Relaxed surfaces of MgSiO3 (P21/c)

Miller indices refer to the conventional cell with roughly a = 9.4 Å, b = 8.8 Å, c = 5.2 Å, beta = 103.3°. A slab's termination, or an adsorbate's site, needn't be the most stable one. Unless it was free, the lattice is the bulk crystal's, which may come from another functional.

A (110) slab (16 Mg, 48 O and 16 Si atoms), relaxed in r2SCAN+rVV10:
80
Lattice="5.1488 0 0 2.1742 12.6409 0 0 0 26.6197" pbc="T T F"
O 2.188 2.229 7.109
O 6.183 8.549 7.198
Mg 1.433 3.9 7.715
O 5.798 5.809 7.719
Mg 5.408 10.242 7.72
O 4.534 12.091 7.666
Si 2.222 1.008 8.098
Si 6.31 7.292 8.137
O 4.898 3.346 8.458
O 3.777 9.611 8.548
O 2.767 7.096 8.69
Mg 4.217 5.189 8.838
O 0.728 0.875 8.921
Mg 3.088 11.398 8.954
O 2.459 4.257 9.327
O 3.304 1.295 9.365
Si 4.787 2.051 9.386
Si 3.729 8.269 9.407
O 6.408 10.738 9.376
O 5.286 7.613 9.505
O 4.212 11.547 10.735
Si 5.799 10.985 10.83
O 4.939 2.397 10.942
Si 2.49 4.577 10.884
O 3.96 5.353 10.929
O 3.144 8.505 10.878
O 1.363 5.713 11.271
Mg 1.403 7.902 11.539
O 6.785 12.186 11.454
Mg 3.296 1.536 11.652
O 5.756 9.758 11.881
O 2.428 3.387 11.969
Si 3.21 12.031 12.005
Si 5.073 5.655 12.104
O 1.619 0.799 12.436
O 4.973 7.153 12.61
Mg 0.703 2.586 12.703
Mg 4.023 8.903 12.667
O 3.201 10.834 13.084
O 5.031 4.458 13.174
O 2.292 8.183 13.446
O 4.122 1.807 13.536
Mg 6.62 10.055 13.917
Mg 3.3 3.737 13.953
O 2.35 5.488 14.009
O 5.704 11.842 14.184
Si 2.25 6.986 14.515
Si 4.113 0.61 14.615
O 1.567 2.883 14.739
O 4.895 9.254 14.651
Mg 4.027 11.105 14.968
Mg 5.92 4.739 15.081
O 0.538 0.455 15.165
O 5.96 6.928 15.349
O 4.179 4.135 15.742
O 3.363 7.288 15.691
Si 4.833 8.064 15.736
O 2.384 10.243 15.678
Si 1.524 1.656 15.79
O 3.111 1.094 15.885
O 2.037 5.028 17.115
O 0.915 1.903 17.244
Si 3.594 4.372 17.212
Si 2.536 10.59 17.234
O 4.864 8.384 17.293
O 4.019 11.346 17.255
Mg 4.235 1.242 17.665
O 6.594 11.766 17.699
Mg 3.106 7.452 17.782
O 4.556 5.545 17.929
O 3.545 3.029 18.072
O 2.425 9.295 18.162
Si 1.013 5.349 18.482
Si 5.101 11.632 18.522
Mg 1.915 2.399 18.9
O 1.525 6.832 18.901
Mg 5.89 8.741 18.905
O 2.789 0.55 18.954
O 1.14 4.092 19.422
O 5.135 10.412 19.511

A (010) slab (16 Mg, 48 O and 16 Si atoms), relaxed in r2SCAN+rVV10:
80
Lattice="5.1488 0 0 2.1742 9.1014 0 0 0 31.8999" pbc="T T F"
O 2.247 3.421 7.111
O 4.371 1.116 7.353
Mg 0.812 2.184 7.511
Si 2.28 4.193 8.489
Si 3.611 0.453 8.564
O 2.44 5.79 8.565
O 5.646 7.955 8.65
O 1.972 0.955 8.81
Mg 4.023 6.89 8.774
O 5.935 3.661 9.089
O 3.368 3.567 9.608
O 4.544 0.967 9.909
Si 0.993 0.518 10.129
Si 4.813 4.154 10.18
O 4.868 5.769 10.187
Mg 6.597 6.832 10.158
O 3.148 7.999 10.184
O 1.615 1.241 11.394
Mg 3.34 2.199 11.423
O 2.369 5.676 11.545
O 4.936 3.429 11.584
Mg 3.981 6.9 11.747
O 5.713 7.865 11.726
Mg 0.726 2.265 12.915
Si 2.476 4.939 12.947
O 4.155 1.12 12.975
O 2.449 3.328 12.963
Si 6.318 8.604 12.992
O 2.766 8.13 13.245
O 3.947 5.52 13.48
O 1.375 5.52 14.034
O 5.335 8.129 14.276
O 1.579 1.126 14.539
O 5.026 3.33 14.544
Si 3.745 8.611 14.528
Mg 3.301 2.265 14.589
Si 5.054 4.941 14.56
Mg 6.565 6.882 15.831
O 3.138 7.881 15.801
O 2.382 3.436 15.931
O 4.941 5.666 15.969
O 4.185 1.221 16.099
Mg 0.758 2.219 16.069
Si 2.269 4.16 17.34
Mg 4.022 6.837 17.311
Si 3.578 0.491 17.372
O 2.297 5.771 17.356
O 5.744 7.975 17.361
O 1.988 0.972 17.624
O 5.948 3.581 17.866
O 3.376 3.581 18.42
O 4.557 0.972 18.655
Si 1.005 0.498 18.908
O 4.874 5.773 18.937
O 3.168 7.981 18.925
Si 4.847 4.162 18.952
Mg 6.597 6.836 18.985
O 1.61 1.237 20.174
Mg 3.342 2.202 20.153
O 2.387 5.672 20.316
O 4.954 3.425 20.355
Mg 3.983 6.903 20.477
O 5.708 7.86 20.506
O 4.175 1.102 21.716
Mg 0.726 2.27 21.741
O 2.455 3.332 21.713
Si 2.51 4.947 21.72
Si 6.33 8.584 21.77
O 2.779 8.134 21.991
O 3.955 5.534 22.292
O 1.387 5.44 22.811
Mg 3.3 2.212 23.126
O 5.351 8.146 23.09
O 1.677 1.146 23.25
O 4.883 3.312 23.335
Si 3.712 8.648 23.336
Si 5.043 4.909 23.411
Mg 6.511 6.918 24.389
O 2.952 7.985 24.547
O 5.076 5.68 24.788

A (120) slab (24 Mg, 72 O and 24 Si atoms), relaxed in r2SCAN+rVV10 with the first 66 atoms held:
120
Lattice="5.1488 0 0 -0.8004 20.2064 0 0 0 29.188" pbc="T T F"
Mg 3.332 1.945 11.548
O 0.183 8.498 11.527
Si 3.741 9.038 11.546
Si 2.484 5.057 11.726
Mg 2.932 12.152 11.763
O 0.196 18.581 11.836
O 3.956 5.805 11.942
O 1.611 1.035 11.951
Si 4.439 14.454 12.066
O 1.211 11.27 12.225
O 2.453 3.612 12.439
Mg 3.621 17.58 12.381
O 1.381 6.05 12.45
O 2.967 14.156 12.786
O 1.896 16.595 12.798
Mg 0.728 2.627 12.856
O 3.137 8.936 13.012
Si -0.091 5.753 13.17
O 0.393 14.401 13.295
O 2.737 19.172 13.286
O 4.153 1.625 13.401
Mg 1.416 8.054 13.473
Si 1.865 15.15 13.511
Si 0.608 11.168 13.691
O 4.165 11.708 13.709
Mg 1.016 18.261 13.688
O -0.122 4.295 13.857
Si 4.141 0.176 14.12
O -0.207 7.016 14.125
O -0.607 17.104 14.094
Mg 3.302 3.355 14.367
O 0.596 9.703 14.377
O 1.591 12.154 14.634
O -0.217 20.06 14.554
O 1.578 2.305 14.811
Mg 4.021 8.653 14.821
O 2.381 4.991 15.063
Si 3.182 11.832 15.068
O 1.981 15.109 15.094
O 2.296 7.713 15.331
O 3.158 0.299 15.479
Si 1.567 0.839 15.497
Mg 0.358 13.953 15.5
Mg 0.758 3.953 15.715
Si -0.491 17.064 15.677
O 3.17 10.382 15.787
O 3.785 13.042 15.902
O 0.981 17.813 15.893
Si 2.265 6.255 16.018
O 4.186 3.071 16.176
Mg 1.447 9.381 16.332
O -0.522 15.619 16.39
O 3.555 18.058 16.402
O 0.793 5.957 16.738
O -0.279 8.396 16.749
Mg 2.902 14.634 16.807
O 0.963 0.737 16.963
Si 2.083 17.76 17.122
O 3.367 6.202 17.246
O 0.563 10.973 17.237
O 1.178 13.633 17.352
Mg 3.591 20.062 17.425
Si 4.839 6.951 17.462
Si 3.582 2.969 17.642
Mg 3.991 10.062 17.64
O 1.991 3.509 17.661
O 2.208 1.259 7.173
O 2.144 4.064 7.482
Mg 0.732 0.338 7.999
Si 2.148 2.588 8.039
O 3.579 19.376 8.351
Mg 1.35 5.426 8.538
O 0.646 2.246 8.818
O 4.803 4.716 9.047
O 0.596 7.257 9.232
O 3.23 2.486 9.363
O 1.088 9.975 9.515
Si 4.705 3.211 9.58
Si 2.808 19.314 9.72
O 1.175 19.864 9.736
Mg 4.108 6.306 9.942
Si 1.172 8.501 10.081
O 2.385 5.242 10.158
O 2.783 8.111 10.522
Mg 0.211 11.333 10.513
O 2.68 17.892 10.493
O 4.542 0.129 10.731
O 3.704 10.553 10.999
Mg 1.031 17.016 11.013
O 4.523 13.175 11.073
Si 0.198 20.052 11.097
O 4.91 3.085 11.169
O -0.556 15.893 11.391
O 1.93 16.321 17.797
O 2.413 8.923 18.019
Si 1.176 12.162 18.091
O 2 19.039 18.115
O 3.619 1.454 18.189
Mg 0.343 15.198 18.175
O 2.781 11.879 18.457
Mg 1.963 0.675 18.675
O 4.54 3.897 18.666
O 3.843 14.322 18.695
O -0.211 6.766 19.03
Si 1.002 3.506 19.107
Mg 3.215 5.702 19.246
O 0.199 12.349 19.452
Si 3.715 12.9 19.468
Si 2.618 8.796 19.608
O 1.086 2.033 19.673
O 4.093 9.522 19.825
O 1.578 4.75 19.956
O 2.52 7.292 20.141
O 1.528 9.761 20.37
Mg 0.824 6.581 20.65
O 2.944 12.838 20.837
Si 0.026 9.419 21.149
Mg 1.442 11.669 21.189
O 0.03 7.943 21.706
O -0.033 10.748 22.015
